Relaxed surfaces of BaBrCl (Pnma)

Miller indices refer to the conventional cell with roughly a = 8.1 Å, b = 5.1 Å, c = 10.3 Å. A slab's termination, or an adsorbate's site, needn't be the most stable one. Unless it was free, the lattice is the bulk crystal's, which may come from another functional.

A (001) slab (8 Ba, 8 Br and 8 Cl atoms), relaxed in r2SCAN+rVV10:
24
Lattice="4.918 0 0 0 7.928 0 0 0 33.9196" pbc="T T F"
Cl 3.689 4.438 7.846
Br 1.23 1.33 8.302
Ba 1.23 6.06 8.652
Ba 3.689 2.353 10.211
Br 3.689 7.078 10.428
Cl 1.23 4.182 11.065
Cl 1.23 7.683 13.02
Br 3.689 2.549 13.456
Ba 3.689 5.868 13.477
Br 1.23 4.798 15.311
Ba 1.23 1.572 15.471
Cl 3.689 7.588 16.076
Cl 3.689 3.624 17.843
Ba 1.23 5.536 18.449
Br 1.23 0.834 18.608
Ba 3.689 1.904 20.443
Br 3.689 6.513 20.464
Cl 1.23 3.719 20.9
Cl 1.23 0.218 22.855
Br 3.689 3.114 23.492
Ba 3.689 6.317 23.709
Ba 1.23 2.096 25.267
Br 1.23 5.294 25.617
Cl 3.689 0.474 26.074

A (011) slab (12 Ba, 12 Br and 12 Cl atoms), relaxed in r2SCAN+rVV10:
36
Lattice="7.928 0 0 0 11.0941 0 0 0 28.2409" pbc="T T F"
Cl 0.709 0.252 8.188
Cl 3.255 5.799 8.188
Br 5.394 2.673 8.697
Br 6.498 8.22 8.697
Ba 2.194 2.775 9.321
Ba 1.77 8.322 9.321
Ba 5.511 5.531 10.213
Ba 6.381 11.078 10.213
Br 0.763 5.452 10.475
Br 3.201 10.999 10.475
Cl 0.184 2.05 11.655
Cl 3.78 7.597 11.655
Cl 3.774 3.63 12.133
Cl 0.19 9.177 12.133
Br 5.27 0.268 13.325
Br 6.622 5.815 13.325
Ba 1.973 0.317 13.491
Ba 1.991 5.864 13.491
Ba 5.938 3.049 14.75
Ba 5.955 8.596 14.75
Br 1.306 3.098 14.916
Br 2.658 8.645 14.916
Cl 4.154 5.284 16.108
Cl 7.738 10.831 16.108
Cl 4.148 1.317 16.586
Cl 7.744 6.864 16.586
Br 7.165 3.462 17.766
Br 4.727 9.009 17.766
Ba 2.417 3.383 18.028
Ba 1.547 8.93 18.028
Ba 6.158 0.592 18.92
Ba 5.734 6.139 18.92
Br 1.43 0.694 19.544
Br 2.534 6.241 19.544
Cl 4.673 3.115 20.053
Cl 7.219 8.662 20.053

A (100) slab (8 Ba, 8 Br and 8 Cl atoms), relaxed in r2SCAN+rVV10:
24
Lattice="4.918 0 0 0 9.9444 0 0 0 31.9035" pbc="T T F"
Cl 3.689 8.133 8.171
Br 1.23 5.236 8.89
Ba 1.23 8.431 9.773
Ba 3.689 3.975 10.383
Br 3.689 0.819 10.665
Cl 3.689 6.646 11.893
Cl 1.23 3.356 12.306
Br 1.23 9.194 13.038
Ba 1.23 6.132 13.929
Ba 3.689 1.073 14.02
Br 3.689 4.216 14.782
Cl 3.689 8.344 15.798
Cl 1.23 1.601 16.105
Br 1.23 5.728 17.121
Ba 1.23 8.872 17.884
Ba 3.689 3.813 17.974
Br 3.689 0.751 18.866
Cl 3.689 6.588 19.598
Cl 1.23 3.299 20.011
Br 1.23 9.126 21.239
Ba 1.23 5.97 21.52
Ba 3.689 1.513 22.13
Br 3.689 4.708 23.014
Cl 1.23 1.812 23.733

A (101) slab (8 Ba, 8 Br and 8 Cl atoms), relaxed in r2SCAN+rVV10:
24
Lattice="4.918 0 0 0 12.7179 0 0 0 28.9844" pbc="T T F"
Br 3.689 2.597 8.026
Br 1.23 10.445 9.358
Ba 3.689 12.529 9.501
Cl 3.689 7.288 10.374
Ba 3.689 4.242 10.645
Cl 1.23 1.389 10.693
Ba 1.23 8.393 11.986
Cl 1.23 5.136 12.337
Cl 3.689 11.296 12.342
Br 3.689 2.301 13.169
Ba 1.23 0.238 13.603
Br 3.689 7.568 14.04
Br 1.23 10.092 14.944
Ba 3.689 4.704 15.382
Br 1.23 2.642 15.816
Cl 1.23 6.364 16.642
Cl 3.689 12.524 16.647
Ba 3.689 9.267 16.998
Ba 1.23 0.701 18.339
Cl 3.689 3.553 18.291
Cl 1.23 10.372 18.61
Ba 1.23 5.131 19.483
Br 3.689 7.215 19.626
Br 1.23 2.345 20.958
